Relaxed structures: P63/mmc Ta2GaC(0001) on P42/mnm ZnF2(100)

7 cells of Ta2GaC(0001) on 4 of ZnF2(100), with [11-20] along [001]; the film is strained by +4.8% and −3.7% in the plane and −0.5% along its normal. The learned potential PET-MAD placed the film on the substrate, for up to three pairs of terminations. DFT then relaxed up to 6 Å on each side of the interface, with the rest of the substrate held and the rest of the film rigid, and the same atoms of each slab alone.

The interface (14 C, 64 F, 14 Ga, 28 Ta and 32 Zn atoms), relaxed in r2SCAN+rVV10:
152
Lattice="3.132 0 0 0 18.7319 0 0 0 44.8" pbc="T T F"
F 3.129 1.724 6.867
F 3.129 6.408 6.867
F 3.129 11.091 6.867
F 3.129 15.773 6.867
Zn 1.564 2.306 7.84
Zn 1.564 6.989 7.84
Zn 1.564 11.672 7.84
Zn 1.564 16.355 7.84
F 3.131 3.37 8.717
F 3.131 8.053 8.717
F 3.131 12.736 8.717
F 3.131 17.419 8.717
F 1.568 0.973 9.33
F 1.568 5.656 9.33
F 1.568 10.339 9.33
F 1.568 15.022 9.33
Zn 0.001 0.006 10.215
Zn 0.001 4.689 10.215
Zn 0.001 9.372 10.215
Zn 0.001 14.055 10.215
F 1.568 3.748 11.118
F 1.568 8.43 11.118
F 1.568 13.113 11.118
F 1.568 17.796 11.118
F 0 1.41 11.653
F 0 6.093 11.653
F 0 10.775 11.653
F 0 15.459 11.653
Zn 1.566 2.341 12.56
Zn 1.566 7.024 12.56
Zn 1.566 11.707 12.56
Zn 1.566 16.39 12.56
F 0 3.265 13.483
F 0 7.948 13.483
F 0 12.631 13.483
F 0 17.314 13.483
F 1.566 0.923 13.978
F 1.566 5.606 13.978
F 1.566 10.289 13.978
F 1.566 14.972 13.978
Zn 0 0 14.901
Zn 0 4.683 14.901
Zn 0 9.366 14.901
Zn 0 14.049 14.901
F 1.566 3.76 15.825
F 1.566 8.443 15.825
F 1.566 13.125 15.825
F 1.566 17.808 15.825
F 0 1.418 16.319
F 0 6.101 16.319
F 0 10.784 16.319
F 0 15.467 16.319
Zn 1.566 2.341 17.243
Zn 1.566 7.024 17.243
Zn 1.566 11.707 17.243
Zn 1.566 16.39 17.243
F 0 3.265 18.166
F 0 7.948 18.166
F 0 12.631 18.166
F 0 17.314 18.166
F 1.566 0.923 18.661
F 1.566 5.606 18.661
F 1.566 10.289 18.661
F 1.566 14.972 18.661
Zn 0 0 19.584
Zn 0 4.683 19.584
Zn 0 9.366 19.584
Zn 0 14.049 19.584
F 1.552 3.819 20.547
F 1.563 8.476 20.546
F 1.566 17.844 20.535
F 1.578 13.158 20.559
F 3.085 1.52 20.872
F 3.099 6.164 20.93
F 0.024 15.525 20.937
F 0.036 10.842 20.967
Zn 1.497 2.327 21.87
Zn 1.538 6.991 21.906
Zn 1.62 11.702 21.949
Zn 1.584 16.389 21.908
F 3.036 3.106 22.931
F 3.111 7.818 22.93
F 1.51 0.672 22.997
F 0.077 12.524 23.005
F 0.013 17.169 22.957
F 1.44 5.348 23.104
F 1.63 10.11 23.198
F 1.672 14.819 23.176
Zn 3.051 0.093 24.18
Zn 2.951 4.654 24.241
Zn 0.128 9.304 24.274
Zn 0.15 14.136 24.298
F 1.322 2.243 25.101
F 1.439 6.968 25.097
F 1.61 16.747 25.311
F 1.968 11.696 25.44
Ta 2.808 2.899 26.544
Ta 1.421 0.256 26.586
Ta 1.039 5.472 26.638
Ta 2.236 8.154 26.676
Ta 0.487 10.682 26.678
Ta 1.826 13.546 26.667
Ta 0.09 16.09 26.672
C 3.038 17.991 27.716
C 1.258 1.968 27.775
C 2.621 4.587 27.83
C 0.737 7.254 27.848
C 0.31 12.586 27.785
C 2.108 9.9 27.896
C 1.689 15.303 27.891
Ta 2.873 1.024 29.043
Ta 1.929 11.736 29.038
Ta 1.513 17.123 29.003
Ta 1.077 3.681 29.071
Ta 2.407 6.35 29.092
Ta 0.608 9.029 29.089
Ta 0.159 14.396 29.053
Ga 1.295 0.124 31.211
Ga 2.638 2.8 31.211
Ga 0.848 5.476 31.211
Ga 2.19 8.152 31.211
Ga 0.4 10.828 31.211
Ga 1.743 13.504 31.211
Ga 3.085 16.18 31.211
Ta 2.869 1.013 33.346
Ta 1.079 3.689 33.346
Ta 2.421 6.365 33.346
Ta 0.631 9.041 33.346
Ta 1.974 11.717 33.346
Ta 0.184 14.393 33.346
Ta 1.526 17.069 33.346
C 1.246 1.907 34.589
C 2.588 4.583 34.589
C 0.798 7.259 34.589
C 2.14 9.935 34.589
C 0.351 12.611 34.589
C 1.693 15.287 34.589
C 3.035 17.963 34.589
Ta 1.415 0.121 35.824
Ta 2.758 2.796 35.824
Ta 0.968 5.473 35.824
Ta 2.31 8.149 35.824
Ta 0.521 10.825 35.824
Ta 1.863 13.5 35.824
Ta 0.073 16.176 35.824
Ga 2.927 0.999 37.945
Ga 1.137 3.675 37.945
Ga 2.479 6.351 37.945
Ga 0.689 9.027 37.945
Ga 2.032 11.703 37.945
Ga 0.242 14.379 37.945
Ga 1.584 17.055 37.945

The strained slab of P63/mmc Ta2GaC(0001) alone (14 C, 14 Ga and 28 Ta atoms), relaxed in r2SCAN+rVV10:
56
Lattice="3.132 0 0 0 18.7319 0 0 0 25.6" pbc="T T F"
Ta 1.357 0.138 7.173
Ta 2.699 2.814 7.173
Ta 0.91 5.49 7.173
Ta 2.252 8.166 7.173
Ta 0.462 10.842 7.173
Ta 1.805 13.518 7.173
Ta 0.015 16.194 7.173
C 1.186 1.924 8.343
C 2.528 4.6 8.343
C 0.739 7.276 8.343
C 2.081 9.952 8.343
C 0.291 12.628 8.343
C 1.634 15.304 8.343
C 2.976 17.98 8.343
Ta 2.806 1.035 9.587
Ta 1.016 3.711 9.587
Ta 2.359 6.387 9.587
Ta 0.569 9.063 9.587
Ta 1.911 11.739 9.587
Ta 0.121 14.415 9.587
Ta 1.464 17.091 9.587
Ga 1.245 0.136 11.741
Ga 2.587 2.812 11.741
Ga 0.798 5.488 11.741
Ga 2.14 8.164 11.741
Ga 0.35 10.84 11.741
Ga 1.692 13.516 11.741
Ga 3.035 16.192 11.741
Ta 2.818 1.025 13.876
Ta 1.029 3.701 13.876
Ta 2.371 6.377 13.876
Ta 0.581 9.053 13.876
Ta 1.923 11.729 13.876
Ta 0.134 14.405 13.876
Ta 1.476 17.081 13.876
C 1.195 1.919 15.119
C 2.538 4.595 15.119
C 0.748 7.271 15.119
C 2.09 9.947 15.119
C 0.3 12.623 15.119
C 1.643 15.299 15.119
C 2.985 17.974 15.119
Ta 1.365 0.132 16.354
Ta 2.707 2.808 16.354
Ta 0.918 5.484 16.354
Ta 2.26 8.16 16.354
Ta 0.47 10.836 16.354
Ta 1.813 13.512 16.354
Ta 0.023 16.188 16.354
Ga 2.876 1.011 18.474
Ga 1.087 3.687 18.474
Ga 2.429 6.363 18.474
Ga 0.639 9.039 18.474
Ga 1.981 11.715 18.474
Ga 0.192 14.391 18.474
Ga 1.534 17.067 18.474

The interface (14 C, 64 F, 14 Ga, 28 Ta and 32 Zn atoms), relaxed in r2SCAN+rVV10:
152
Lattice="3.132 0 0 0 18.7319 0 0 0 44.8" pbc="T T F"
F 3.129 1.724 6.755
F 3.129 6.408 6.755
F 3.129 11.091 6.755
F 3.129 15.773 6.755
Zn 1.564 2.306 7.729
Zn 1.564 6.989 7.729
Zn 1.564 11.672 7.729
Zn 1.564 16.355 7.729
F 3.131 3.37 8.605
F 3.131 8.053 8.605
F 3.131 12.736 8.605
F 3.131 17.419 8.605
F 1.568 0.973 9.219
F 1.568 5.656 9.219
F 1.568 10.339 9.219
F 1.568 15.022 9.219
Zn 0.001 0.006 10.104
Zn 0.001 4.689 10.104
Zn 0.001 9.372 10.104
Zn 0.001 14.055 10.104
F 1.568 3.748 11.007
F 1.568 8.43 11.007
F 1.568 13.113 11.007
F 1.568 17.796 11.007
F 0 1.41 11.542
F 0 6.093 11.542
F 0 10.775 11.542
F 0 15.459 11.542
Zn 1.566 2.341 12.448
Zn 1.566 7.024 12.448
Zn 1.566 11.707 12.448
Zn 1.566 16.39 12.448
F 0 3.265 13.372
F 0 7.948 13.372
F 0 12.631 13.372
F 0 17.314 13.372
F 1.566 0.923 13.866
F 1.566 5.606 13.866
F 1.566 10.289 13.866
F 1.566 14.972 13.866
Zn 0 0 14.79
Zn 0 4.683 14.79
Zn 0 9.366 14.79
Zn 0 14.049 14.79
F 1.566 3.76 15.713
F 1.566 8.443 15.713
F 1.566 13.125 15.713
F 1.566 17.808 15.713
F 0 1.418 16.208
F 0 6.101 16.208
F 0 10.784 16.208
F 0 15.467 16.208
Zn 1.566 2.341 17.131
Zn 1.566 7.024 17.131
Zn 1.566 11.707 17.131
Zn 1.566 16.39 17.131
F 0 3.265 18.055
F 0 7.948 18.055
F 0 12.631 18.055
F 0 17.314 18.055
F 1.566 0.923 18.549
F 1.566 5.606 18.549
F 1.566 10.289 18.549
F 1.566 14.972 18.549
Zn 0 0 19.473
Zn 0 4.683 19.473
Zn 0 9.366 19.473
Zn 0 14.049 19.473
F 1.57 3.787 20.422
F 1.582 8.451 20.43
F 1.563 13.186 20.405
F 1.548 17.815 20.413
F 0.046 6.117 20.827
F 0.026 10.881 20.78
F 3.119 1.443 20.906
F 3.072 15.494 20.885
Zn 1.572 11.766 21.749
Zn 1.628 6.92 21.765
Zn 1.484 16.389 21.846
Zn 1.564 2.354 21.872
F 0.01 3.291 22.776
F 0.084 7.771 22.753
F 1.706 10.096 22.85
F 3.12 12.528 22.801
F 3.03 17.281 22.797
F 1.441 14.748 23.087
F 1.481 0.797 23.195
F 1.63 5.502 23.186
Zn 0.151 9.385 23.818
Zn 2.997 14.058 24.184
Zn 3.05 18.725 24.227
Zn 0.06 4.74 24.27
F 1.603 3.114 24.939
F 1.787 8.495 24.943
F 0.395 10.915 25.011
F 1.209 16.52 24.97
Ga 2.983 0.313 26.613
Ga 0.19 5.578 26.591
Ga 2.757 13.782 26.574
Ga 1.598 2.947 26.769
Ga 1.983 8.245 26.822
Ga 0.654 11.097 26.833
Ga 1.17 16.424 26.768
Ta 3.127 2.071 28.819
Ta 0.412 7.39 28.828
Ta 2.211 10.101 28.843
Ta 0.91 12.813 28.831
Ta 2.702 15.463 28.818
Ta 1.345 18.156 28.847
Ta 1.757 4.757 28.859
C 2.42 11.903 30.05
C 2.866 17.254 30.05
C 1.515 1.203 30.062
C 0.153 3.86 30.06
C 1.935 6.539 30.078
C 0.601 9.209 30.056
C 1.083 14.588 30.058
Ta 3.029 0.308 31.3
Ta 1.676 2.978 31.295
Ta 0.32 5.648 31.31
Ta 2.115 8.327 31.294
Ta 0.79 11.014 31.292
Ta 2.593 13.691 31.293
Ta 1.248 16.369 31.29
Ga 0.106 2.083 33.437
Ga 1.895 4.759 33.437
Ga 0.553 7.435 33.437
Ga 2.343 10.111 33.437
Ga 1.001 12.787 33.437
Ga 2.79 15.463 33.437
Ga 1.448 18.139 33.437
Ta 3.015 0.304 35.555
Ta 1.673 2.98 35.555
Ta 0.331 5.656 35.555
Ta 2.12 8.332 35.555
Ta 0.778 11.008 35.555
Ta 2.568 13.684 35.555
Ta 1.226 16.36 35.555
C 1.505 1.193 36.783
C 0.163 3.869 36.783
C 1.953 6.545 36.783
C 0.611 9.221 36.783
C 2.4 11.897 36.783
C 1.058 14.573 36.783
C 2.848 17.249 36.783
Ta 0.013 2.086 38.047
Ta 1.803 4.762 38.047
Ta 0.461 7.438 38.047
Ta 2.251 10.114 38.047
Ta 0.908 12.79 38.047
Ta 2.698 15.466 38.047
Ta 1.356 18.142 38.047

The strained slab of P63/mmc Ta2GaC(0001) alone (14 C, 14 Ga and 28 Ta atoms), relaxed in r2SCAN+rVV10:
56
Lattice="3.132 0 0 0 18.7319 0 0 0 25.6" pbc="T T F"
Ga 2.916 0.276 7.083
Ga 1.574 2.955 7.083
Ga 0.232 5.629 7.083
Ga 2.021 8.306 7.083
Ga 0.68 10.982 7.083
Ga 2.469 13.655 7.083
Ga 1.127 16.336 7.083
Ta 3.124 2.075 9.283
Ta 1.782 4.751 9.284
Ta 0.439 7.427 9.283
Ta 2.229 10.103 9.283
Ta 0.887 12.779 9.284
Ta 2.677 15.455 9.282
Ta 1.335 18.131 9.284
C 1.515 1.185 10.501
C 0.173 3.861 10.501
C 1.963 6.537 10.501
C 0.621 9.213 10.501
C 2.41 11.889 10.502
C 1.068 14.565 10.501
C 2.858 17.24 10.501
Ta 3.03 0.294 11.727
Ta 1.687 2.97 11.727
Ta 0.345 5.646 11.727
Ta 2.135 8.322 11.727
Ta 0.793 10.998 11.727
Ta 2.582 13.675 11.727
Ta 1.24 16.35 11.727
Ga 0.106 2.075 13.863
Ga 1.896 4.751 13.863
Ga 0.554 7.427 13.863
Ga 2.344 10.103 13.863
Ga 1.001 12.779 13.863
Ga 2.791 15.455 13.863
Ga 1.449 18.131 13.863
Ta 3.016 0.296 15.981
Ta 1.674 2.972 15.981
Ta 0.331 5.648 15.981
Ta 2.121 8.324 15.981
Ta 0.779 11 15.981
Ta 2.568 13.676 15.981
Ta 1.226 16.352 15.981
C 1.506 1.185 17.209
C 0.164 3.861 17.209
C 1.954 6.537 17.209
C 0.611 9.213 17.209
C 2.401 11.889 17.209
C 1.059 14.565 17.209
C 2.848 17.241 17.209
Ta 0.014 2.078 18.473
Ta 1.804 4.754 18.473
Ta 0.462 7.43 18.473
Ta 2.251 10.106 18.473
Ta 0.909 12.782 18.473
Ta 2.699 15.458 18.473
Ta 1.356 18.134 18.473
